Relaxed surfaces of ZrTh3Li8Te12 (C2)

Miller indices refer to the conventional cell with roughly a = 8.7 Å, b = 26.4 Å, c = 7.5 Å, beta = 125.5°. A slab's termination, or an adsorbate's site, needn't be the most stable one. Unless it was free, the lattice is the bulk crystal's, which may come from another functional.

A (26-1) slab (24 Li, 36 Te, 9 Th and 3 Zr atoms), relaxed in r2SCAN with the first 24 atoms held:
72
Lattice="12.283 0 0 -0.1274 18.4782 0 0 0 22.0999" pbc="T T F"
Te 6.242 10.244 10.889
Li 6.184 13.255 10.896
Li 0.127 0.995 10.953
Te 9.388 1.115 11.03
Li 3.177 4.084 10.963
Zr 0.085 7.238 11.037
Te 3.024 7.163 11.049
Te 9.429 7.25 10.961
Te 0.027 10.17 10.964
Li 9.276 10.239 10.959
Th 3.134 10.258 10.977
Te 9.282 13.337 11.042
Te 3.086 13.402 10.976
Te 0.063 16.517 11.038
Th 9.233 16.458 11.017
Te 3.149 1.073 11.072
Th 6.269 1.159 11.115
Te 0.102 4.279 11.121
Li 9.318 4.255 11.132
Li 6.226 7.262 11.06
Li 3.092 16.536 11.094
Te 6.121 16.48 11.076
Te 6.252 4.245 11.155
Li 0.042 13.575 11.211
Te 6.279 12.976 7.571
Te 3.067 4.073 7.732
Te 0.063 13.191 7.723
Te 0.029 1.086 7.839
Te 6.175 7.319 7.815
Te 9.173 10.121 7.824
Te 9.237 4.211 7.865
Te 3.373 10.326 7.877
Te 9.205 16.329 7.912
Te 3.107 16.42 7.866
Th 3.111 0.953 8.048
Te 6.218 1.202 7.965
Th 9.338 13.216 7.999
Li 2.98 13.416 7.998
Th 12.242 4.202 8.124
Li 6.344 4.369 8.057
Li 9.054 7.089 8.082
Te 0.096 7.273 8.098
Zr 6.267 10.1 8.14
Li 12.181 10.361 8.147
Li 0.179 16.009 8.088
Li 9.314 1.403 8.192
Li 3.292 7.38 8.204
Li 5.996 16.749 8.227
Li -0.036 10.089 13.808
Li 9.553 1.161 13.914
Zr 6.139 4.304 13.92
Li 3.249 7.119 13.876
Li 6.449 10.541 13.931
Li 6.234 16.139 13.903
Li 3.215 1.508 14.018
Li 0.607 4.055 13.969
Te 0.086 7.105 13.963
Th 9.258 7.322 13.967
Li 9.186 13.227 13.999
Th 3.266 13.415 13.998
Te 6.183 7.232 14.098
Te 3.147 10.316 14.112
Th 0.123 16.683 14.067
Te 0.209 1.216 14.205
Te 6.253 1.408 14.187
Te 9.348 10.333 14.192
Te 6.272 13.365 14.213
Te 9.303 16.496 14.159
Te 3.216 16.522 14.277
Te 3.396 4.323 14.443
Te 0.167 13.562 14.363
Te 8.987 4.277 14.521

A (26-1) slab with CO added as an adsorbate (1 C, 24 Li, 1 O, 36 Te, 9 Th and 3 Zr atoms), relaxed in r2SCAN with the first 48 atoms held:
74
Lattice="12.283 0 0 -0.1274 18.4782 0 0 0 22.0999" pbc="T T F"
Te 8.987 4.277 6.329
Te 3.396 4.323 6.406
Te 0.167 13.562 6.487
Te 0.209 1.216 6.645
Te 6.272 13.365 6.637
Te 3.216 16.522 6.573
Te 6.253 1.408 6.663
Te 3.147 10.316 6.738
Te 9.348 10.333 6.658
Te 9.303 16.496 6.691
Li 3.215 1.508 6.832
Te 6.183 7.232 6.752
Th 0.123 16.683 6.783
Li 9.553 1.161 6.935
Li 0.607 4.055 6.881
Zr 6.139 4.304 6.93
Te 0.086 7.105 6.887
Th 9.258 7.322 6.883
Li 6.449 10.541 6.919
Li 9.186 13.227 6.851
Th 3.266 13.415 6.852
Li 6.234 16.139 6.947
Li 3.249 7.119 6.974
Li -0.036 10.089 7.042
Li 0.042 13.575 9.639
Th 6.269 1.159 9.735
Te 6.252 4.245 9.695
Te 0.102 4.279 9.729
Li 9.318 4.255 9.718
Te 3.149 1.073 9.778
Te 9.388 1.115 9.82
Zr 0.085 7.238 9.813
Te 3.024 7.163 9.801
Li 6.226 7.262 9.79
Te 9.282 13.337 9.808
Te 0.063 16.517 9.812
Li 3.092 16.536 9.756
Te 6.121 16.48 9.774
Th 9.233 16.458 9.833
Li 0.127 0.995 9.896
Li 3.177 4.084 9.887
Te 9.429 7.25 9.889
Te 0.027 10.17 9.885
Li 9.276 10.239 9.891
Th 3.134 10.258 9.873
Te 3.086 13.402 9.874
Te 6.242 10.244 9.961
Li 6.184 13.255 9.954
Li 3.255 7.368 12.645
Li 5.998 16.73 12.623
Li 9.311 1.392 12.657
Th 12.235 4.195 12.725
Li -0.012 10.356 12.716
Th 3.104 0.949 12.801
Li 6.333 4.287 12.809
Li 9.065 7.078 12.77
Te 0.079 7.268 12.755
Zr 6.285 10.041 12.772
Th 9.326 13.224 12.847
Li 2.985 13.409 12.841
Li 0.189 16.009 12.756
Te 6.214 1.197 12.887
Te 9.195 16.33 12.942
Te 0.023 1.079 13.009
Te 9.231 4.201 12.985
Te 6.158 7.262 13.042
Te 3.329 10.304 12.988
Te 3.106 16.418 12.988
Te 3.058 4.067 13.126
Te 9.16 10.117 13.142
Te 0.053 13.192 13.116
Te 6.26 13.006 13.204
C 5.932 10.209 15.089
O 5.767 10.283 16.206

A (26-1) slab with CO added as an adsorbate (1 C, 24 Li, 1 O, 36 Te, 9 Th and 3 Zr atoms), relaxed in r2SCAN with the first 48 atoms held:
74
Lattice="12.283 0 0 -0.1274 18.4782 0 0 0 22.0999" pbc="T T F"
Te 8.987 4.277 6.329
Te 3.396 4.323 6.406
Te 0.167 13.562 6.487
Te 0.209 1.216 6.645
Te 6.272 13.365 6.637
Te 3.216 16.522 6.573
Te 6.253 1.408 6.663
Te 3.147 10.316 6.738
Te 9.348 10.333 6.658
Te 9.303 16.496 6.691
Li 3.215 1.508 6.832
Te 6.183 7.232 6.752
Th 0.123 16.683 6.783
Li 9.553 1.161 6.935
Li 0.607 4.055 6.881
Zr 6.139 4.304 6.93
Te 0.086 7.105 6.887
Th 9.258 7.322 6.883
Li 6.449 10.541 6.919
Li 9.186 13.227 6.851
Th 3.266 13.415 6.852
Li 6.234 16.139 6.947
Li 3.249 7.119 6.974
Li -0.036 10.089 7.042
Li 0.042 13.575 9.639
Th 6.269 1.159 9.735
Te 6.252 4.245 9.695
Te 0.102 4.279 9.729
Li 9.318 4.255 9.718
Te 3.149 1.073 9.778
Te 9.388 1.115 9.82
Zr 0.085 7.238 9.813
Te 3.024 7.163 9.801
Li 6.226 7.262 9.79
Te 9.282 13.337 9.808
Te 0.063 16.517 9.812
Li 3.092 16.536 9.756
Te 6.121 16.48 9.774
Th 9.233 16.458 9.833
Li 0.127 0.995 9.896
Li 3.177 4.084 9.887
Te 9.429 7.25 9.889
Te 0.027 10.17 9.885
Li 9.276 10.239 9.891
Th 3.134 10.258 9.873
Te 3.086 13.402 9.874
Te 6.242 10.244 9.961
Li 6.184 13.255 9.954
Li 3.28 7.362 12.644
Li 6.017 16.767 12.623
Li 9.316 1.38 12.66
Th 12.243 4.196 12.726
Zr 6.264 10.079 12.715
Li -0.062 10.358 12.704
Th 3.11 0.947 12.801
Li 6.344 4.348 12.796
Li 9.054 7.07 12.771
Te 0.094 7.268 12.752
Li 0.191 15.996 12.773
Te 6.217 1.207 12.884
Th 9.332 13.215 12.893
Li 2.967 13.403 12.884
Te 9.189 16.339 12.944
Te 0.031 1.079 13.013
Te 9.238 4.2 12.987
Te 6.168 7.302 13.036
Te 9.175 10.103 13.036
Te 3.365 10.313 12.971
Te 3.118 16.413 12.981
Te 3.067 4.067 13.119
Te 0.062 13.177 13.22
Te 6.281 12.918 13.406
C 9.344 12.505 15.526
O 9.354 12.165 16.602

A (26-1) slab with CO added as an adsorbate (1 C, 24 Li, 1 O, 36 Te, 9 Th and 3 Zr atoms), relaxed in r2SCAN with the first 48 atoms held:
74
Lattice="12.283 0 0 -0.1274 18.4782 0 0 0 22.0999" pbc="T T F"
Te 6.279 12.976 6.321
Te 3.067 4.073 6.482
Te 0.063 13.191 6.473
Te 0.029 1.086 6.589
Te 9.237 4.211 6.615
Te 6.175 7.319 6.565
Te 9.173 10.121 6.574
Te 3.373 10.326 6.627
Te 3.107 16.42 6.616
Te 6.218 1.202 6.715
Th 9.338 13.216 6.749
Li 2.98 13.416 6.748
Te 9.205 16.329 6.662
Th 3.111 0.953 6.798
Li 6.344 4.369 6.807
Li 9.054 7.089 6.832
Te 0.096 7.273 6.848
Li 0.179 16.009 6.838
Li 9.314 1.403 6.942
Th 12.242 4.202 6.874
Zr 6.267 10.1 6.89
Li 12.181 10.361 6.897
Li 3.292 7.38 6.954
Li 5.996 16.749 6.977
Te 6.242 10.244 9.639
Li 6.184 13.255 9.646
Li 0.127 0.995 9.703
Li 3.177 4.084 9.713
Te 9.429 7.25 9.711
Te 0.027 10.17 9.714
Li 9.276 10.239 9.709
Th 3.134 10.258 9.727
Te 3.086 13.402 9.726
Te 3.149 1.073 9.822
Te 9.388 1.115 9.78
Zr 0.085 7.238 9.787
Te 3.024 7.163 9.799
Li 6.226 7.262 9.81
Te 9.282 13.337 9.792
Te 0.063 16.517 9.788
Li 3.092 16.536 9.844
Te 6.121 16.48 9.826
Th 9.233 16.458 9.767
Th 6.269 1.159 9.865
Te 6.252 4.245 9.905
Te 0.102 4.279 9.871
Li 9.318 4.255 9.882
Li 0.042 13.575 9.961
Li 3.21 7.102 12.631
Li -0.045 10.076 12.563
Li 9.531 1.091 12.67
Li 0.608 4.059 12.718
Zr 6.133 4.299 12.677
Te 0.098 7.103 12.719
Li 6.426 10.562 12.664
Th 3.264 13.421 12.747
Li 6.224 16.157 12.652
Li 3.206 1.488 12.768
Te 6.163 7.235 12.835
Th 9.26 7.322 12.762
Li 9.18 13.24 12.76
Th 0.123 16.689 12.816
Te 6.259 1.4 12.935
Te 3.154 10.325 12.862
Te 9.3 16.495 12.911
Te 0.193 1.22 12.953
Te 9.335 10.341 13.004
Te 6.269 13.382 12.963
Te 3.213 16.531 13.028
Te 0.164 13.568 13.112
Te 3.394 4.305 13.205
Te 8.938 4.293 13.402
C 8.442 7.631 15.348
O 8.059 7.791 16.398

A (26-1) slab (24 Li, 36 Te, 9 Th and 3 Zr atoms), relaxed in HSE06+D4 with the first 48 atoms held:
72
Lattice="12.283 0 0 -0.1274 18.4782 0 0 0 22.0999" pbc="T T F"
Te 8.987 4.277 6.329
Te 3.396 4.323 6.406
Te 0.167 13.562 6.487
Te 0.209 1.216 6.645
Te 6.272 13.365 6.637
Te 3.216 16.522 6.573
Te 6.253 1.408 6.663
Te 3.147 10.316 6.738
Te 9.348 10.333 6.658
Te 9.303 16.496 6.691
Li 3.215 1.508 6.832
Te 6.183 7.232 6.752
Th 0.123 16.683 6.783
Li 9.553 1.161 6.935
Li 0.607 4.055 6.881
Zr 6.139 4.304 6.93
Te 0.086 7.105 6.887
Th 9.258 7.322 6.883
Li 6.449 10.541 6.919
Li 9.186 13.227 6.851
Th 3.266 13.415 6.852
Li 6.234 16.139 6.947
Li 3.249 7.119 6.974
Li -0.036 10.089 7.042
Li 0.042 13.575 9.639
Th 6.269 1.159 9.735
Te 6.252 4.245 9.695
Te 0.102 4.279 9.729
Li 9.318 4.255 9.718
Te 3.149 1.073 9.778
Te 9.388 1.115 9.82
Zr 0.085 7.238 9.813
Te 3.024 7.163 9.801
Li 6.226 7.262 9.79
Te 9.282 13.337 9.808
Te 0.063 16.517 9.812
Li 3.092 16.536 9.756
Te 6.121 16.48 9.774
Th 9.233 16.458 9.833
Li 0.127 0.995 9.896
Li 3.177 4.084 9.887
Te 9.429 7.25 9.889
Te 0.027 10.17 9.885
Li 9.276 10.239 9.891
Th 3.134 10.258 9.873
Te 3.086 13.402 9.874
Te 6.242 10.244 9.961
Li 6.184 13.255 9.954
Li 9.37 1.396 12.593
Li 3.255 7.328 12.588
Li 12.134 10.357 12.641
Li 6.027 16.79 12.56
Th 3.123 0.965 12.744
Th 12.249 4.201 12.67
Li 6.393 4.389 12.656
Li 9.129 7.032 12.699
Te 0.078 7.269 12.718
Zr 6.303 10.078 12.694
Li 0.354 15.943 12.652
Te 6.214 1.23 12.845
Te 9.245 4.186 12.824
Th 9.37 13.255 12.793
Li 3.083 13.352 12.761
Te 0.043 1.092 12.9
Te 6.218 7.293 12.883
Te 9.21 10.149 12.936
Te 3.406 10.299 12.948
Te 0.104 13.183 12.912
Te 9.154 16.342 12.907
Te 3.16 16.431 12.853
Te 3.074 4.089 12.966
Te 6.294 12.989 13.108
